Relaxed structures: TiN on AlAs(110)

The contact is strained to fit the semiconductor's face, in one or more orientations, and the learned potential PET-MAD chose the terminations. DFT then relaxed each cell, with the semiconductor's middle held.

A periodic cell with two interfaces (Al44As42N56Ti56), relaxed in r2SCAN:
198
Lattice="0 5.6763 0 -12.0413 0 0 1.9871 -0.0131 44.8879" pbc="T T T"
Al -10.034 2.838 0
Al -6.021 2.838 0
Al -2.007 2.838 0
As -8.027 4.257 0
As -4.014 4.257 0
As 0 4.257 0
Al -8.027 0 2.007
Al -4.014 0 2.007
Al 0 0 2.007
As -10.034 1.419 2.007
As -6.021 1.419 2.007
As -2.007 1.419 2.007
Al -10.034 2.838 4.014
Al -6.021 2.838 4.014
Al -2.007 2.838 4.014
As -8.027 4.257 4.014
As -4.014 4.257 4.014
As 0 4.257 4.014
Al -8.027 0 6.021
Al -4.014 0 6.021
Al 0 0 6.021
As -10.034 1.419 6.021
As -6.021 1.419 6.021
As -2.007 1.419 6.021
Al -10.044 2.826 8.047
Al -6.023 2.846 8.01
Al -2.002 2.826 8.047
As -8.04 4.25 8.022
As -4.005 4.25 8.022
As -0.002 4.257 8.034
Al -8.056 0.003 10.018
Al -3.993 0.003 10.019
As -6.025 1.392 9.976
As -10.052 1.425 10.085
As -1.998 1.426 10.085
Al -0.004 5.645 10.06
Al -6.026 2.879 11.904
As -8.032 4.297 12.035
As -4.022 4.298 12.035
As -0.007 4.156 12.073
Al -9.979 2.788 12.159
Al -2.077 2.788 12.159
Al -0.009 0.309 13.636
As -6.029 1.612 13.982
Al -7.922 5.641 14.144
Al -4.138 5.64 14.145
As -10.006 1.414 14.247
As -2.053 1.413 14.248
Al -6.033 3.812 15.069
N -0.014 0.516 17.021
Ti -10.544 1.94 17.007
Ti -1.525 1.941 17.007
N -9.051 3.364 17.05
N -6.035 3.376 16.961
N -3.018 3.364 17.05
N -0.014 3.365 16.993
N -9.048 0.525 17.064
N -6.035 0.524 17.11
N -3.021 0.525 17.063
Ti -7.564 1.928 17.13
Ti -4.506 1.928 17.129
Ti -10.561 4.779 17.148
Ti -7.596 4.803 17.097
Ti -4.473 4.803 17.097
Ti -1.508 4.779 17.148
Ti -6.034 3.379 19.131
Ti -9.047 0.526 19.177
Ti -6.035 0.518 19.187
Ti -3.022 0.526 19.176
Ti -0.014 0.54 19.181
N -10.552 1.945 19.157
N -7.538 1.948 19.166
N -4.531 1.948 19.166
N -1.518 1.945 19.157
Ti -0.014 3.344 19.156
Ti -9.052 3.36 19.188
Ti -3.017 3.36 19.188
N -10.561 4.78 19.17
N -7.549 4.784 19.189
N -4.52 4.784 19.189
N -1.508 4.78 19.17
N -9.047 0.526 21.321
N -6.035 0.525 21.322
N -3.023 0.526 21.321
N -0.015 0.527 21.312
Ti -10.556 1.943 21.325
Ti -7.541 1.946 21.32
Ti -4.53 1.946 21.32
Ti -1.515 1.943 21.325
N -9.049 3.362 21.317
N -6.035 3.364 21.302
N -3.022 3.362 21.317
N -0.015 3.361 21.308
Ti -10.55 4.782 21.314
Ti -7.536 4.78 21.325
Ti -4.534 4.78 21.325
Ti -1.521 4.783 21.314
Ti -6.035 0.524 23.447
Ti -0.014 0.525 23.444
Ti -9.048 3.364 23.446
Ti -3.021 3.364 23.446
Ti -9.048 0.526 23.458
Ti -3.021 0.526 23.458
N -10.55 1.944 23.452
N -7.541 1.944 23.452
N -4.528 1.944 23.452
N -1.52 1.944 23.452
Ti -6.035 3.362 23.457
Ti -0.014 3.363 23.461
N -10.55 4.783 23.452
N -7.541 4.782 23.452
N -4.529 4.782 23.451
N -1.52 4.783 23.452
N -9.049 0.524 25.587
N -6.035 0.526 25.602
N -3.022 0.524 25.586
N -0.015 0.523 25.595
Ti -10.55 1.944 25.59
Ti -7.536 1.942 25.578
Ti -4.535 1.942 25.578
Ti -1.52 1.944 25.59
N -9.047 3.364 25.583
N -6.035 3.363 25.582
N -3.023 3.364 25.583
N -0.015 3.365 25.591
Ti -10.556 4.782 25.579
Ti -7.541 4.784 25.584
Ti -4.529 4.784 25.583
Ti -1.514 4.782 25.579
Ti -9.053 0.521 27.716
Ti -3.018 0.521 27.715
Ti -0.014 0.505 27.748
N -10.562 1.941 27.734
N -7.55 1.945 27.714
N -4.52 1.945 27.714
N -1.508 1.941 27.733
Ti -9.048 3.363 27.727
Ti -6.035 3.355 27.716
Ti -3.023 3.363 27.727
Ti -0.015 3.378 27.723
N -10.552 4.782 27.747
N -7.538 4.785 27.738
N -4.532 4.785 27.738
N -1.518 4.782 27.747
Ti -6.035 0.54 27.772
Ti -10.562 1.94 29.756
Ti -1.509 1.94 29.756
Ti -7.596 1.963 29.806
Ti -4.474 1.964 29.806
N -9.049 3.363 29.84
N -6.035 3.362 29.793
N -3.022 3.363 29.84
Ti -7.564 4.765 29.774
Ti -4.506 4.765 29.774
N -9.052 0.525 29.854
N -6.035 0.537 29.941
N -3.018 0.525 29.854
N -0.015 0.526 29.91
N -0.015 3.353 29.881
Ti -10.545 4.778 29.898
Ti -1.526 4.778 29.897
Al -6.035 0.972 31.833
As -10.015 4.247 32.656
As -2.06 4.247 32.656
Al -7.93 2.798 32.755
Al -4.144 2.799 32.756
As -6.038 4.446 32.914
Al -0.017 3.141 33.268
Al -9.991 5.621 34.745
Al -2.085 5.621 34.745
As -0.018 1.315 34.835
As -8.045 1.453 34.862
As -4.031 1.453 34.862
Al -6.038 0.038 34.989
Al -0.018 2.806 36.847
As -10.067 4.265 36.823
As -2.011 4.265 36.823
Al -8.077 2.838 36.874
Al -4.001 2.838 36.874
As -6.039 4.217 36.906
As -8.047 1.406 38.867
As -4.034 1.406 38.867
As -0.02 1.406 38.867
Al -10.054 5.663 38.867
Al -6.04 5.663 38.867
Al -2.027 5.663 38.867
Al -8.047 2.825 40.874
Al -4.034 2.825 40.874
Al -0.02 2.825 40.874
As -10.054 4.244 40.874
As -6.04 4.244 40.874
As -2.027 4.244 40.874
As -8.047 1.406 42.881
As -4.034 1.406 42.881
As -0.02 1.406 42.881
Al -10.054 5.663 42.881
Al -6.04 5.663 42.881
Al -2.027 5.663 42.881

A periodic cell with two interfaces (Al45As50N54Ti59), relaxed in r2SCAN:
208
Lattice="4.0138 5.6763 0 -12.0413 5.6763 0 3.3287 1.0718 36.6967" pbc="T T T"
Al -6.021 2.838 0
Al -2.007 2.838 0
Al 2.007 2.838 0
As -8.027 4.257 0
As -4.014 4.257 0
As 0 4.257 0
Al -6.021 8.515 0
As -8.027 9.934 0
As -2.007 1.419 2.007
Al -8.027 5.676 2.007
Al -4.014 5.676 2.007
Al 0 5.676 2.007
Al 4.014 5.676 2.007
As -10.034 7.095 2.007
As -6.021 7.095 2.007
As -2.007 7.095 2.007
Al -2.007 2.838 4.014
Al 2.007 2.838 4.014
As -8.027 4.257 4.014
As -4.014 4.257 4.014
As 0 4.257 4.014
Al -6.021 8.515 4.014
Al -2.007 8.515 4.014
As -8.027 9.934 4.014
As -2.007 1.419 6.021
Al -8.028 5.676 6.021
Al -4.014 5.676 6.021
Al 0 5.676 6.021
Al 4.014 5.676 6.021
As -10.034 7.095 6.021
As -6.021 7.095 6.021
As -2.007 7.095 6.021
Al -1.973 2.936 7.969
As -4.009 4.298 7.97
As 0.061 4.298 8.004
Al -1.976 8.548 8.013
As -8.05 9.797 8.024
As -4.033 9.924 7.992
Al 1.94 2.742 8.132
Al -5.994 8.432 8.127
Al 0.322 5.92 9.824
Al -8.093 5.745 9.933
Al 3.66 5.664 9.876
Al -3.944 5.704 9.954
As -1.905 7.11 10.001
As -1.884 1.823 10.07
As -6.03 7.062 10.262
As -10.257 6.976 10.375
As 1.88 4.512 11.399
As -3.446 4.044 11.623
As -4.543 9.811 11.598
Al -1.289 8.154 12.127
Ti 0.837 2.554 12.772
Ti -5.92 8.213 12.771
Ti -6.512 11.103 12.771
Ti -5.258 5.348 12.865
Ti 0.07 5.392 12.902
N 3.913 6.524 13.315
N -1.436 6.597 13.279
N -7.434 9.346 13.32
N -0.736 3.663 13.369
N -6.825 6.493 13.373
N -2.124 9.327 13.397
Ti 2.974 4.778 13.921
Ti -1.671 1.964 14.037
Ti -2.492 4.661 14.001
Ti -7.804 4.754 14
Ti -8.386 7.594 14.028
Ti -3.09 7.575 14.104
N 1.84 2.904 14.512
N -9.54 5.74 14.534
N 1.166 5.755 14.537
N -3.432 2.916 14.646
N -4.184 5.725 14.551
N -4.863 8.548 14.569
Ti -0.464 6.9 15.219
Ti -6.508 9.626 15.244
Ti 0.847 1.085 15.253
Ti -5.15 3.93 15.257
Ti 0.159 3.952 15.261
Ti -5.851 6.742 15.287
N 3.788 4.977 15.845
N -0.878 2.136 15.867
N -6.899 4.966 15.897
N -1.542 4.993 15.874
N -7.592 7.809 15.866
N -2.236 7.809 15.882
Ti 2.709 3.176 16.439
Ti -8.662 5.988 16.468
Ti -3.303 5.979 16.477
Ti 2.035 5.995 16.459
Ti -3.966 8.852 16.497
Ti -2.598 3.171 16.553
N 1.056 4.219 17.15
N 1.73 1.374 17.15
N -4.293 4.215 17.173
N -4.959 7.045 17.173
N 0.393 7.056 17.153
N -5.636 9.883 17.16
Ti 0.019 2.415 17.748
Ti 4.678 5.23 17.748
Ti -0.658 5.26 17.746
Ti -6.03 5.238 17.782
Ti -6.691 8.073 17.779
Ti -1.329 8.08 17.752
N -1.689 3.443 18.429
N 3.648 3.434 18.402
N -7.718 6.27 18.417
N -2.362 6.277 18.413
N 2.986 6.275 18.392
N -3.038 9.11 18.432
Ti -9.413 7.306 19.039
Ti -3.399 4.471 19.074
Ti 1.962 4.462 19.055
Ti -4.073 7.312 19.064
Ti 1.272 7.305 19.067
Ti -4.73 10.144 19.072
N 0.893 2.658 19.645
N -5.121 5.499 19.676
N 0.229 5.501 19.65
N -5.796 8.334 19.665
N -0.445 8.344 19.659
N -6.46 11.171 19.655
Ti -0.775 3.723 20.327
Ti 3.91 6.536 20.335
Ti -6.787 6.534 20.39
Ti -1.44 6.558 20.367
Ti -7.454 9.375 20.366
Ti -2.092 9.395 20.392
N -2.521 4.738 20.946
N 2.83 4.725 20.922
N 2.191 7.568 20.945
N -8.527 7.562 20.955
N -3.161 7.583 20.982
N -3.85 10.401 20.976
Ti 1.782 2.932 21.524
Ti 1.104 5.745 21.545
Ti 0.464 8.6 21.543
Ti -4.229 5.772 21.561
Ti -4.896 8.62 21.556
Ti -5.58 11.419 21.556
N 4.791 6.803 22.233
N 0.114 3.959 22.266
N -5.917 6.811 22.304
N -0.561 6.823 22.273
N -6.59 9.64 22.294
N -1.211 9.656 22.305
Ti 3.656 4.939 22.829
Ti -7.754 7.761 22.817
Ti 2.982 7.775 22.781
Ti -1.638 4.966 22.855
Ti -2.385 7.792 22.854
Ti -3.013 10.631 22.935
N -2.598 3.169 23.412
N 2.731 3.161 23.435
N -3.338 6.045 23.448
N 2.002 6.014 23.437
N -8.714 6.02 23.485
N -3.999 8.876 23.505
Ti 1.754 1.436 23.976
Ti 1.162 4.234 24.03
Ti -4.134 4.289 24.002
Ti -4.892 7.148 24.023
Ti 0.494 7.092 24.004
Ti -5.628 9.941 24.049
As -0.782 5.183 25.238
As 4.409 5.376 25.232
As -6.041 5.077 25.383
As -6.535 8.308 26.381
As 1.362 2.802 26.455
As 1.182 8.214 26.525
As -2.87 7.987 26.59
Al 3.381 6.981 26.745
Al -8.64 7.085 26.793
Al -4.829 6.586 26.95
Al -0.797 6.812 26.972
Al -2.73 3.841 28.626
Al -2.805 9.451 28.565
Al -6.676 9.632 28.577
As -4.68 11.079 28.594
Al 1.383 3.972 28.672
As 3.364 5.408 28.669
As -4.786 5.143 28.839
As -0.706 5.23 28.795
As 1.322 2.491 30.676
Al -8.713 6.748 30.676
Al -4.699 6.748 30.676
Al -0.685 6.748 30.676
Al 3.329 6.748 30.676
As -6.706 8.167 30.676
As -2.692 8.167 30.676
As 1.322 8.167 30.676
Al -2.692 3.91 32.683
Al 1.322 3.91 32.683
As -4.699 5.329 32.683
As -0.685 5.329 32.683
As 3.329 5.329 32.683
Al -6.706 9.586 32.683
Al -2.692 9.586 32.683
As -4.699 11.005 32.683
As 1.322 2.491 34.69
Al -8.713 6.748 34.69
Al -4.699 6.748 34.69
Al -0.685 6.748 34.69
Al 3.329 6.748 34.69
As -6.706 8.167 34.69
As -2.692 8.167 34.69
As 1.322 8.167 34.69

A periodic cell with two interfaces (Al60As63N55Ti66), relaxed in r2SCAN:
244
Lattice="8.0275 0 0 0 11.3526 0 0.951 -5.2608 44.5678" pbc="T T T"
Al 2.007 2.838 0
Al 6.021 2.838 0
As 0 4.257 0
As 4.014 4.257 0
Al 2.007 8.514 0
Al 6.021 8.514 0
As 0 9.934 0
As 4.014 9.934 0
Al 4.014 0 2.007
Al 8.028 0 2.007
As 2.007 1.419 2.007
As 6.021 1.419 2.007
Al 4.014 5.676 2.007
Al 8.028 5.676 2.007
As 2.007 7.095 2.007
As 6.021 7.095 2.007
Al 2.007 2.838 4.014
Al 6.021 2.838 4.014
As 4.014 4.257 4.014
As 8.028 4.257 4.014
Al 2.007 8.514 4.014
Al 6.021 8.514 4.014
As 4.014 9.934 4.014
As 8.028 9.934 4.014
Al 4.014 0 6.021
Al 8.028 0 6.021
As 2.007 1.419 6.021
As 6.021 1.419 6.021
Al 4.014 5.676 6.021
Al 8.028 5.676 6.021
As 2.007 7.095 6.021
As 6.021 7.095 6.021
Al 2.032 2.868 8.018
Al 6.026 2.91 7.983
As 8.056 4.295 8.045
As 8.024 9.847 7.965
As 3.982 9.865 7.984
As 4.018 4.323 8.059
Al 1.996 8.434 8.086
Al 6.001 8.471 8.061
Al 8.024 0.011 9.848
As 6.009 1.343 9.836
Al 4.022 -0.018 9.917
As 1.987 1.378 9.959
Al 4.007 5.691 10.131
Al 7.995 5.666 10.098
As 6.028 7.107 10.146
As 1.998 7.102 10.222
As 4.27 -1.325 11.948
As 8.141 -1.214 11.906
Al 5.898 2.549 11.909
As 3.912 3.954 11.858
Al 1.814 2.717 12.007
As 7.767 4.094 11.97
Al 6.268 8.581 12.118
Al 2.157 8.794 12.061
Al 4.152 -0.23 14.137
Al 8.088 -0.345 14.203
As 2.151 1.598 14.201
As 6.09 1.612 14.241
Al 3.644 4.154 14.238
Al 6.964 4.835 14.189
As 1.536 5.609 14.405
As 4.44 6.72 14.383
As 7.019 7.764 14.381
As 2.159 8.972 14.512
Ti 4.042 1.878 16.205
Ti 6.182 -0.111 16.284
Ti 6.932 2.952 16.346
Ti 1.867 3.935 16.342
Ti 7.813 6.045 16.342
Ti 2.631 7.079 16.339
Ti 0.356 9.124 16.303
Ti 3.302 -1.201 16.446
Ti 1.136 0.88 16.446
Ti 4.837 5.05 16.411
Ti 5.515 8.094 16.409
N 6.708 -1.846 17.434
N 7.442 1.216 17.433
N 5.266 3.261 17.422
N 0.904 7.434 17.447
N 1.59 -0.835 17.471
N 4.529 0.207 17.481
N 2.373 2.256 17.459
N 8.201 4.324 17.454
N 3.092 5.315 17.457
N 6.028 6.423 17.461
N 3.797 8.464 17.474
Ti 7.912 -0.512 18.64
Ti 5.753 1.55 18.63
Ti 0.621 2.612 18.649
Ti 3.57 3.591 18.631
Ti 5.035 -1.513 18.659
Ti 2.85 0.57 18.668
Ti 6.506 4.707 18.668
Ti 1.403 5.699 18.654
Ti 4.279 6.739 18.688
Ti 7.202 7.741 18.664
Ti 2.073 8.801 18.657
N 8.419 -2.211 19.869
N 3.315 -1.182 19.872
N 6.231 -0.138 19.872
N 1.13 0.892 19.865
N 4.048 1.923 19.863
N 6.964 2.946 19.86
N 1.865 3.986 19.866
N 4.787 5.015 19.867
N 7.708 6.048 19.868
N 2.59 7.074 19.87
N 5.519 8.111 19.868
Ti 6.724 -1.856 21.073
Ti 1.623 -0.817 21.095
Ti 4.523 0.213 21.07
Ti 7.474 1.244 21.089
Ti 2.339 2.28 21.091
Ti 5.282 3.305 21.081
Ti 8.181 4.328 21.083
Ti 3.099 5.358 21.096
Ti 6.009 6.408 21.102
Ti 0.908 7.423 21.091
Ti 3.82 8.453 21.089
N 2.094 -2.557 22.265
N 5.019 -1.517 22.267
N 7.931 -0.487 22.268
N 2.832 0.554 22.266
N 5.741 1.579 22.271
N 0.636 2.621 22.268
N 3.565 3.644 22.272
N 6.482 4.676 22.273
N 1.373 5.71 22.275
N 4.287 6.738 22.278
N 7.216 7.778 22.273
Ti 3.29 -1.191 23.421
Ti 6.22 -0.139 23.442
Ti 1.116 0.891 23.429
Ti 4.016 1.922 23.447
Ti 6.964 2.951 23.446
Ti 4.772 5.024 23.448
Ti 8.412 -2.209 23.455
Ti 1.843 3.99 23.451
Ti 7.677 6.036 23.46
Ti 2.591 7.094 23.475
Ti 5.493 8.099 23.452
N 1.604 -0.839 24.65
N 4.527 0.208 24.649
N 3.798 -2.896 24.664
N 6.725 -1.862 24.662
N 7.434 1.24 24.665
N 2.339 2.292 24.668
N 5.261 3.322 24.675
N 8.178 4.347 24.684
N 3.075 5.382 24.687
N 5.998 6.407 24.686
N 0.882 7.428 24.683
Ti 2.806 0.542 25.821
Ti 2.104 -2.551 25.9
Ti 5.025 -1.531 25.856
Ti 7.908 -0.473 25.861
Ti 5.743 1.641 25.899
Ti 0.638 2.597 25.864
Ti 3.56 3.678 25.917
Ti 6.481 4.67 25.906
Ti 1.384 5.752 25.938
Ti 4.291 6.727 25.896
Ti 7.243 7.818 25.911
N 3.315 -1.195 27.037
N 8.421 -2.207 27.105
N 6.215 -0.139 27.051
N 1.08 0.898 27.05
N 4.045 1.981 27.097
N 6.949 2.952 27.062
N 1.86 4.03 27.106
N 4.767 5.042 27.092
N 7.716 6.081 27.129
N 2.586 7.109 27.124
N 5.512 8.144 27.105
Ti 4.445 0.179 28.034
Ti 1.596 -0.767 28.064
Ti 2.357 2.233 28.144
Ti 3.815 -2.862 28.175
Ti 7.38 1.223 28.156
Ti 8.17 4.299 28.17
Ti 6.022 6.456 28.155
Ti 6.756 -1.808 28.28
Ti 5.273 3.415 28.262
Ti 3.098 5.436 28.281
Ti 0.854 7.448 28.315
As 2.825 0.384 30.04
As 7.262 2.772 30.128
As 3.33 3.515 30.085
As 6.949 7.738 30.233
Al 5.208 -0.843 30.278
Al 8.274 -0.341 30.299
Al 1.087 5.638 30.392
Al 4.822 5.791 30.433
As 2.804 7.565 30.352
Al 2.804 -2.521 32.503
Al 7.044 3.381 32.487
Al 3.063 3.48 32.53
Al 6.899 -2.671 32.584
As 4.911 -1.258 32.629
As 0.761 -1.132 32.564
As 0.999 4.783 32.668
As 5.084 4.843 32.679
As 2.948 1.814 34.38
As 6.943 1.842 34.427
Al 0.905 0.412 34.465
Al 4.953 0.395 34.46
As 2.932 -3.825 34.589
As 6.988 -3.888 34.675
Al 0.969 6.107 34.682
Al 4.959 6.152 34.685
As 0.959 -0.952 36.524
As 4.964 -0.964 36.523
Al 2.95 3.184 36.486
Al 6.952 3.217 36.506
Al 2.956 -2.381 36.557
Al 6.981 -2.365 36.572
As 0.95 4.603 36.588
As 4.938 4.623 36.58
As 2.958 -3.842 38.547
As 6.972 -3.842 38.547
Al 0.951 0.416 38.547
Al 4.965 0.416 38.547
As 2.958 1.835 38.547
As 6.972 1.835 38.547
Al 0.951 6.092 38.547
Al 4.965 6.092 38.547
Al 2.958 -2.423 40.554
Al 6.972 -2.423 40.554
As 0.951 -1.004 40.554
As 4.965 -1.004 40.554
Al 2.958 3.254 40.554
Al 6.972 3.254 40.554
As 0.951 4.673 40.554
As 4.965 4.673 40.554
As 2.958 -3.842 42.561
As 6.972 -3.842 42.561
Al 0.951 0.416 42.561
Al 4.965 0.416 42.561
As 2.958 1.835 42.561
As 6.972 1.835 42.561
Al 0.951 6.092 42.561
Al 4.965 6.092 42.561
